Relaxed structures from a DFT study of the reaction SiH2Cl2(g) → SiH2Cl* + Cl* (dissociative adsorption) at neighbouring atoms of two dimers in one row (bare Ge and bare Ge) on otherwise H-covered Si(001)-2×1

They can include metastable forms and reference structures, such as a clean host or a free molecule. Learned potentials proposed many of the starting structures, and made any amorphous part.

A slab (Cl2Ge2H48Si111), relaxed in r2SCAN+rVV10 with the first 64 atoms held:
163
Lattice="15.3748 0 0 0 15.3748 0 0 0 27.5" pbc="T T F"
H 1.922 0.789 6
H 5.766 0.789 6
H 9.609 0.789 6
H 13.453 0.789 6
H 1.922 3.055 6
H 5.766 3.055 6
H 9.609 3.055 6
H 13.453 3.055 6
H 1.922 4.633 6
H 5.766 4.633 6
H 9.609 4.633 6
H 13.453 4.633 6
H 1.922 6.899 6
H 5.766 6.899 6
H 9.609 6.899 6
H 13.453 6.899 6
H 1.922 8.476 6
H 5.766 8.476 6
H 9.609 8.476 6
H 13.453 8.476 6
H 1.922 10.742 6
H 5.766 10.742 6
H 9.609 10.742 6
H 13.453 10.742 6
H 1.922 12.32 6
H 5.766 12.32 6
H 9.609 12.32 6
H 13.453 12.32 6
H 1.922 14.586 6
H 5.766 14.586 6
H 9.609 14.586 6
H 13.453 14.586 6
Si 1.922 1.922 6.968
Si 5.766 1.922 6.968
Si 9.609 1.922 6.968
Si 13.453 1.922 6.968
Si 1.922 5.766 6.968
Si 5.766 5.766 6.968
Si 9.609 5.766 6.968
Si 13.453 5.766 6.968
Si 1.922 9.609 6.968
Si 5.766 9.609 6.968
Si 9.609 9.609 6.968
Si 13.453 9.609 6.968
Si 1.922 13.453 6.968
Si 5.766 13.453 6.968
Si 9.609 13.453 6.968
Si 13.453 13.453 6.968
Si 0 1.922 8.327
Si 3.844 1.922 8.327
Si 7.687 1.922 8.327
Si 11.531 1.922 8.327
Si 0 5.766 8.327
Si 3.844 5.766 8.327
Si 7.687 5.766 8.327
Si 11.531 5.766 8.327
Si 0 9.609 8.327
Si 3.844 9.609 8.327
Si 7.687 9.609 8.327
Si 11.531 9.609 8.327
Si 0 13.453 8.327
Si 3.844 13.453 8.327
Si 7.687 13.453 8.327
Si 11.531 13.453 8.327
Si 3.875 0 9.684
Si 7.654 -0.001 9.687
Si 11.564 -0.001 9.684
Si 15.342 -0.001 9.686
Si 3.874 3.843 9.682
Si 7.655 3.844 9.685
Si 11.566 3.844 9.682
Si 15.345 3.843 9.682
Si 3.874 7.686 9.683
Si 7.655 7.688 9.685
Si 11.566 7.685 9.683
Si 15.342 7.688 9.685
Si 3.874 11.533 9.683
Si 7.654 11.531 9.685
Si 11.565 11.533 9.683
Si 15.344 11.532 9.684
Si 1.922 3.843 10.96
Si 9.612 3.846 10.956
Si 1.922 7.688 10.96
Si 9.613 7.683 10.957
Si 1.922 11.533 10.962
Si 9.611 11.537 10.957
Si 1.922 15.373 10.961
Si 9.611 15.373 10.961
Si 5.763 0 11.128
Si 13.451 -0.001 11.127
Si 5.761 3.839 11.121
Si 13.457 3.841 11.122
Si 5.763 7.685 11.124
Si 13.452 7.687 11.127
Si 5.76 11.539 11.123
Si 13.454 11.534 11.124
Si 1.923 1.921 12.276
Si 9.613 1.925 12.269
Si 1.922 5.765 12.275
Si 9.611 5.765 12.281
Si 1.923 9.61 12.276
Si 9.624 9.609 12.263
Si 1.923 13.453 12.281
Si 9.602 13.453 12.284
Si 5.763 1.922 12.528
Si 13.456 1.923 12.526
Si 5.751 5.759 12.522
Si 13.46 5.76 12.523
Si 5.745 9.613 12.514
Si 13.456 9.615 12.524
Si 5.758 13.456 12.536
Si 13.448 13.452 12.531
Si 7.788 9.639 13.71
Si 0.11 1.921 13.768
Si 3.733 1.92 13.772
Si 7.8 1.921 13.757
Si 11.425 1.924 13.763
Si 7.778 5.709 13.757
Si 0.111 5.765 13.769
Si 3.729 5.765 13.773
Si 11.434 5.755 13.768
Si 0.108 9.609 13.766
Si 3.729 9.611 13.778
Si 11.43 9.619 13.772
Si 0.105 13.455 13.768
Si 3.731 13.452 13.784
Si 7.787 13.477 13.773
Si 11.416 13.452 13.778
Ge 8.431 7.688 14.928
Si 0.715 0.001 14.99
Si 3.124 0.001 14.998
Si 8.409 0.017 14.991
Si 10.814 0.007 14.986
Si 0.717 3.843 14.989
Si 3.125 3.842 14.992
Si 8.408 3.821 14.999
Si 10.816 3.839 14.993
Si 0.718 7.688 14.988
Si 3.128 7.687 14.996
Si 10.878 7.685 14.987
Si 0.707 11.531 14.985
Si 3.112 11.531 14.999
Ge 8.373 11.531 15.047
Si 10.827 11.532 15.016
H 0.174 0.002 16.381
H 3.654 0.009 16.393
H 11.351 0.011 16.379
H 7.894 0.06 16.387
H 0.178 3.843 16.381
H 3.661 3.844 16.385
H 7.863 3.826 16.387
H 11.355 3.838 16.385
H 0.177 7.688 16.38
H 3.662 7.687 16.389
H 11.354 7.688 16.399
H 0.166 11.528 16.377
H 3.621 11.523 16.4
H 11.375 11.526 16.403
H 5.994 10.389 16.811
Cl 7.676 7.778 16.996
Si 7.085 11.363 17.044
Cl 6.152 13.183 17.386
H 7.856 11.018 18.259

A slab (Cl2Ge2H48Si111), relaxed in r2SCAN+rVV10 with the first 64 atoms held:
163
Lattice="15.3748 0 0 0 15.3748 0 0 0 27.5" pbc="T T F"
H 1.922 0.789 6
H 5.766 0.789 6
H 9.609 0.789 6
H 13.453 0.789 6
H 1.922 3.055 6
H 5.766 3.055 6
H 9.609 3.055 6
H 13.453 3.055 6
H 1.922 4.633 6
H 5.766 4.633 6
H 9.609 4.633 6
H 13.453 4.633 6
H 1.922 6.899 6
H 5.766 6.899 6
H 9.609 6.899 6
H 13.453 6.899 6
H 1.922 8.476 6
H 5.766 8.476 6
H 9.609 8.476 6
H 13.453 8.476 6
H 1.922 10.742 6
H 5.766 10.742 6
H 9.609 10.742 6
H 13.453 10.742 6
H 1.922 12.32 6
H 5.766 12.32 6
H 9.609 12.32 6
H 13.453 12.32 6
H 1.922 14.586 6
H 5.766 14.586 6
H 9.609 14.586 6
H 13.453 14.586 6
Si 1.922 1.922 6.968
Si 5.766 1.922 6.968
Si 9.609 1.922 6.968
Si 13.453 1.922 6.968
Si 1.922 5.766 6.968
Si 5.766 5.766 6.968
Si 9.609 5.766 6.968
Si 13.453 5.766 6.968
Si 1.922 9.609 6.968
Si 5.766 9.609 6.968
Si 9.609 9.609 6.968
Si 13.453 9.609 6.968
Si 1.922 13.453 6.968
Si 5.766 13.453 6.968
Si 9.609 13.453 6.968
Si 13.453 13.453 6.968
Si 0 1.922 8.327
Si 3.844 1.922 8.327
Si 7.687 1.922 8.327
Si 11.531 1.922 8.327
Si 0 5.766 8.327
Si 3.844 5.766 8.327
Si 7.687 5.766 8.327
Si 11.531 5.766 8.327
Si 0 9.609 8.327
Si 3.844 9.609 8.327
Si 7.687 9.609 8.327
Si 11.531 9.609 8.327
Si 0 13.453 8.327
Si 3.844 13.453 8.327
Si 7.687 13.453 8.327
Si 11.531 13.453 8.327
Si 3.881 -0.001 9.687
Si 7.656 0 9.687
Si 11.563 0 9.685
Si 15.342 0 9.684
Si 3.869 3.842 9.678
Si 7.651 3.845 9.682
Si 11.564 3.846 9.684
Si 15.342 3.842 9.68
Si 3.878 7.688 9.683
Si 7.658 7.688 9.685
Si 11.569 7.687 9.682
Si 15.344 7.688 9.682
Si 3.873 11.534 9.68
Si 7.652 11.529 9.688
Si 11.558 11.528 9.691
Si 15.341 11.532 9.683
Si 1.919 3.84 10.956
Si 9.605 3.834 10.958
Si 1.924 7.69 10.958
Si 9.616 7.697 10.958
Si 1.92 11.535 10.956
Si 9.602 11.536 10.973
Si 1.923 15.373 10.957
Si 9.611 15.362 10.962
Si 5.757 3.831 11.113
Si 13.456 3.837 11.121
Si 5.769 7.697 11.124
Si 13.457 7.692 11.124
Si 5.756 11.548 11.121
Si 13.455 11.539 11.124
Si 5.77 15.366 11.133
Si 13.453 15.371 11.125
Si 1.922 1.919 12.273
Si 9.609 1.914 12.274
Si 1.919 5.764 12.268
Si 9.625 5.772 12.268
Si 1.923 9.613 12.272
Si 9.628 9.603 12.301
Si 1.923 13.453 12.277
Si 9.593 13.45 12.297
Si 5.765 1.92 12.527
Si 13.453 1.918 12.526
Si 5.736 5.758 12.499
Si 13.468 5.761 12.513
Si 5.758 9.626 12.515
Si 13.463 9.618 12.521
Si 5.793 13.453 12.549
Si 13.442 13.455 12.534
Si 7.757 5.689 13.733
Si 0.109 1.919 13.767
Si 3.734 1.918 13.767
Si 7.797 1.908 13.767
Si 11.422 1.909 13.766
Si 0.113 5.763 13.767
Si 3.726 5.76 13.764
Si 11.447 5.752 13.759
Si 0.113 9.614 13.766
Si 3.735 9.617 13.766
Si 11.454 9.665 13.783
Si 7.769 9.819 13.762
Si 7.813 13.393 13.814
Si 11.412 13.436 13.777
Si 0.105 13.454 13.764
Si 3.743 13.454 13.763
Ge 8.484 7.757 14.647
Si 10.909 7.704 14.948
Si 0.717 3.84 14.986
Si 3.124 3.839 14.987
Si 8.423 3.82 14.994
Si 10.828 3.837 14.985
Si 0.72 7.689 14.981
Si 3.128 7.687 14.975
Si 0.715 11.536 14.988
Si 3.122 11.539 14.986
Si 10.773 11.546 15.028
Si 0.718 15.372 14.987
Si 3.127 15.371 14.986
Si 8.392 15.356 14.98
Si 10.802 15.365 14.986
Ge 8.291 11.562 15.368
H 5.727 9.693 16.278
H 0.183 0 16.38
H 3.662 0.001 16.38
H 7.872 0.017 16.38
H 11.341 0.008 16.379
H 0.181 3.844 16.38
H 3.663 3.846 16.379
H 11.357 3.85 16.381
H 7.873 3.86 16.381
H 0.191 7.687 16.377
H 3.664 7.673 16.367
H 11.239 7.675 16.402
H 0.181 11.53 16.382
H 3.656 11.535 16.383
H 11.461 11.54 16.356
Cl 7.824 8.04 17.357
Si 6.349 9.502 17.597
H 6.982 10.666 18.222
Cl 4.956 8.741 18.883

A slab (Cl2Ge2H48Si111), relaxed in r2SCAN+rVV10 with the first 64 atoms held:
163
Lattice="15.3748 0 0 0 15.3748 0 0 0 27.5" pbc="T T F"
H 1.922 0.789 6
H 5.766 0.789 6
H 9.609 0.789 6
H 13.453 0.789 6
H 1.922 3.055 6
H 5.766 3.055 6
H 9.609 3.055 6
H 13.453 3.055 6
H 1.922 4.633 6
H 5.766 4.633 6
H 9.609 4.633 6
H 13.453 4.633 6
H 1.922 6.899 6
H 5.766 6.899 6
H 9.609 6.899 6
H 13.453 6.899 6
H 1.922 8.476 6
H 5.766 8.476 6
H 9.609 8.476 6
H 13.453 8.476 6
H 1.922 10.742 6
H 5.766 10.742 6
H 9.609 10.742 6
H 13.453 10.742 6
H 1.922 12.32 6
H 5.766 12.32 6
H 9.609 12.32 6
H 13.453 12.32 6
H 1.922 14.586 6
H 5.766 14.586 6
H 9.609 14.586 6
H 13.453 14.586 6
Si 1.922 1.922 6.968
Si 5.766 1.922 6.968
Si 9.609 1.922 6.968
Si 13.453 1.922 6.968
Si 1.922 5.766 6.968
Si 5.766 5.766 6.968
Si 9.609 5.766 6.968
Si 13.453 5.766 6.968
Si 1.922 9.609 6.968
Si 5.766 9.609 6.968
Si 9.609 9.609 6.968
Si 13.453 9.609 6.968
Si 1.922 13.453 6.968
Si 5.766 13.453 6.968
Si 9.609 13.453 6.968
Si 13.453 13.453 6.968
Si 0 1.922 8.327
Si 3.844 1.922 8.327
Si 7.687 1.922 8.327
Si 11.531 1.922 8.327
Si 0 5.766 8.327
Si 3.844 5.766 8.327
Si 7.687 5.766 8.327
Si 11.531 5.766 8.327
Si 0 9.609 8.327
Si 3.844 9.609 8.327
Si 7.687 9.609 8.327
Si 11.531 9.609 8.327
Si 0 13.453 8.327
Si 3.844 13.453 8.327
Si 7.687 13.453 8.327
Si 11.531 13.453 8.327
Si 3.875 0.001 9.681
Si 7.655 -0.001 9.684
Si 11.567 0 9.681
Si 15.344 0.001 9.681
Si 3.875 3.843 9.681
Si 7.655 3.844 9.684
Si 11.567 3.843 9.681
Si 15.344 3.842 9.681
Si 3.876 7.687 9.684
Si 7.656 7.689 9.689
Si 11.559 7.689 9.688
Si 15.343 7.687 9.683
Si 3.876 11.531 9.684
Si 7.656 11.529 9.689
Si 11.559 11.53 9.689
Si 15.343 11.531 9.683
Si 1.922 0 10.957
Si 9.613 0 10.954
Si 1.922 3.843 10.957
Si 9.612 3.843 10.954
Si 1.922 7.688 10.959
Si 9.606 7.694 10.974
Si 1.922 11.53 10.959
Si 9.606 11.524 10.975
Si 5.762 0.003 11.121
Si 13.457 0.003 11.12
Si 5.762 3.84 11.121
Si 13.456 3.84 11.119
Si 5.763 7.686 11.127
Si 13.454 7.685 11.122
Si 5.763 11.531 11.127
Si 13.454 11.534 11.122
Si 1.922 1.922 12.273
Si 9.612 1.922 12.269
Si 1.92 5.764 12.272
Si 9.614 5.766 12.276
Si 1.924 9.609 12.278
Si 9.619 9.609 12.317
Si 1.921 13.454 12.273
Si 9.615 13.452 12.277
Si 5.763 1.922 12.526
Si 13.454 1.922 12.524
Si 5.755 5.76 12.521
Si 13.457 5.758 12.518
Si 5.746 9.609 12.529
Si 13.463 9.609 12.519
Si 5.755 13.458 12.521
Si 13.458 13.46 12.519
Si 7.783 13.496 13.75
Si 0.109 1.921 13.766
Si 3.733 1.922 13.768
Si 7.798 1.922 13.759
Si 11.423 1.922 13.763
Si 7.783 5.726 13.751
Si 0.107 5.762 13.763
Si 3.729 5.764 13.768
Si 11.434 5.758 13.762
Si 0.11 9.609 13.765
Si 3.727 9.609 13.784
Si 7.758 9.607 13.779
Si 11.457 9.609 13.783
Si 0.108 13.455 13.764
Si 3.73 13.454 13.769
Si 11.435 13.461 13.763
Si 0.716 0 14.986
Si 3.124 0.001 14.988
Si 8.406 0.015 14.986
Si 10.814 0.003 14.987
Si 0.716 3.843 14.986
Si 3.124 3.842 14.988
Si 8.406 3.83 14.984
Si 10.814 3.841 14.986
Si 0.709 7.684 14.983
Si 3.115 7.68 14.992
Ge 8.414 7.666 14.991
Si 10.867 7.68 14.985
Si 0.711 11.533 14.984
Si 3.118 11.537 14.994
Si 10.869 11.539 14.986
Ge 8.418 11.552 14.979
H 0.179 0 16.379
H 3.66 0.001 16.382
H 7.864 0.009 16.377
H 11.35 0.005 16.38
H 0.178 3.843 16.379
H 3.66 3.844 16.381
H 7.865 3.835 16.375
H 11.348 3.841 16.379
H 0.17 7.683 16.375
H 3.632 7.665 16.391
H 11.388 7.668 16.384
H 0.171 11.533 16.376
H 3.639 11.55 16.391
H 11.386 11.55 16.387
H 8.805 9.666 16.977
Cl 5.932 9.577 17.249
Si 7.813 9.404 18.039
H 7.944 8.075 18.659
Cl 8.068 10.825 19.485

A slab (Cl2Ge2H48Si111), relaxed in r2SCAN+rVV10 with the first 64 atoms held:
163
Lattice="15.3748 0 0 0 15.3748 0 0 0 27.5" pbc="T T F"
H 1.922 0.789 6
H 5.766 0.789 6
H 9.609 0.789 6
H 13.453 0.789 6
H 1.922 3.055 6
H 5.766 3.055 6
H 9.609 3.055 6
H 13.453 3.055 6
H 1.922 4.633 6
H 5.766 4.633 6
H 9.609 4.633 6
H 13.453 4.633 6
H 1.922 6.899 6
H 5.766 6.899 6
H 9.609 6.899 6
H 13.453 6.899 6
H 1.922 8.476 6
H 5.766 8.476 6
H 9.609 8.476 6
H 13.453 8.476 6
H 1.922 10.742 6
H 5.766 10.742 6
H 9.609 10.742 6
H 13.453 10.742 6
H 1.922 12.32 6
H 5.766 12.32 6
H 9.609 12.32 6
H 13.453 12.32 6
H 1.922 14.586 6
H 5.766 14.586 6
H 9.609 14.586 6
H 13.453 14.586 6
Si 1.922 1.922 6.968
Si 5.766 1.922 6.968
Si 9.609 1.922 6.968
Si 13.453 1.922 6.968
Si 1.922 5.766 6.968
Si 5.766 5.766 6.968
Si 9.609 5.766 6.968
Si 13.453 5.766 6.968
Si 1.922 9.609 6.968
Si 5.766 9.609 6.968
Si 9.609 9.609 6.968
Si 13.453 9.609 6.968
Si 1.922 13.453 6.968
Si 5.766 13.453 6.968
Si 9.609 13.453 6.968
Si 13.453 13.453 6.968
Si 0 1.922 8.327
Si 3.844 1.922 8.327
Si 7.687 1.922 8.327
Si 11.531 1.922 8.327
Si 0 5.766 8.327
Si 3.844 5.766 8.327
Si 7.687 5.766 8.327
Si 11.531 5.766 8.327
Si 0 9.609 8.327
Si 3.844 9.609 8.327
Si 7.687 9.609 8.327
Si 11.531 9.609 8.327
Si 0 13.453 8.327
Si 3.844 13.453 8.327
Si 7.687 13.453 8.327
Si 11.531 13.453 8.327
Si 3.874 0.001 9.681
Si 7.656 -0.001 9.684
Si 11.567 0 9.681
Si 15.343 0.001 9.682
Si 3.874 3.843 9.681
Si 7.656 3.844 9.684
Si 11.567 3.843 9.681
Si 15.343 3.843 9.682
Si 3.875 7.687 9.683
Si 7.657 7.689 9.688
Si 11.559 7.689 9.689
Si 15.341 7.687 9.683
Si 3.875 11.531 9.683
Si 7.657 11.529 9.688
Si 11.56 11.53 9.689
Si 15.341 11.532 9.683
Si 1.922 0 10.958
Si 9.614 0 10.954
Si 1.921 3.843 10.957
Si 9.614 3.843 10.954
Si 1.921 7.687 10.958
Si 9.606 7.694 10.974
Si 1.921 11.531 10.958
Si 9.607 11.526 10.974
Si 5.762 0.003 11.12
Si 13.456 0.002 11.122
Si 5.762 3.84 11.119
Si 13.455 3.841 11.122
Si 5.763 7.685 11.124
Si 13.453 7.686 11.126
Si 5.763 11.533 11.125
Si 13.453 11.533 11.125
Si 1.922 1.922 12.274
Si 9.612 1.922 12.269
Si 1.919 5.765 12.272
Si 9.614 5.766 12.276
Si 1.92 9.609 12.274
Si 9.62 9.61 12.315
Si 1.921 13.453 12.274
Si 9.614 13.453 12.277
Si 5.764 1.922 12.525
Si 13.453 1.922 12.526
Si 5.757 5.76 12.519
Si 13.454 5.76 12.523
Si 5.749 9.609 12.522
Si 13.459 9.61 12.525
Si 5.757 13.459 12.52
Si 13.456 13.458 12.524
Si 7.784 5.73 13.749
Si 0.109 1.921 13.767
Si 3.734 1.921 13.767
Si 7.798 1.922 13.759
Si 11.421 1.922 13.765
Si 0.107 5.763 13.766
Si 3.732 5.761 13.765
Si 11.429 5.761 13.768
Si 0.11 9.611 13.768
Si 3.728 9.61 13.773
Si 7.76 9.612 13.772
Si 11.45 9.61 13.79
Si 0.109 13.454 13.767
Si 3.732 13.454 13.767
Si 7.784 13.491 13.75
Si 11.43 13.457 13.769
Si 0.717 0 14.988
Si 3.126 0 14.988
Si 8.403 0.013 14.984
Si 10.811 0.003 14.988
Si 0.717 3.843 14.987
Si 3.125 3.842 14.988
Si 8.403 3.832 14.983
Si 10.811 3.841 14.987
Si 0.711 7.685 14.986
Si 3.118 7.683 14.981
Ge 8.404 7.671 14.992
Si 10.857 7.682 14.997
Si 0.717 11.533 14.989
Si 3.126 11.534 14.992
Si 10.857 11.537 14.998
Ge 8.403 11.55 14.995
H 5.854 9.494 16.192
H 0.181 0 16.381
H 3.662 0 16.381
H 7.861 0.01 16.375
H 11.346 0.007 16.381
H 0.181 3.843 16.381
H 3.662 3.846 16.381
H 7.86 3.836 16.374
H 11.345 3.839 16.381
H 0.18 7.685 16.381
H 3.645 7.673 16.38
H 11.383 7.667 16.393
H 0.179 11.532 16.382
H 3.665 11.537 16.384
H 11.385 11.552 16.393
H 6.21 7.455 17.539
Si 6.159 8.927 17.52
Cl 7.968 9.658 18.142
Cl 4.707 9.548 18.819
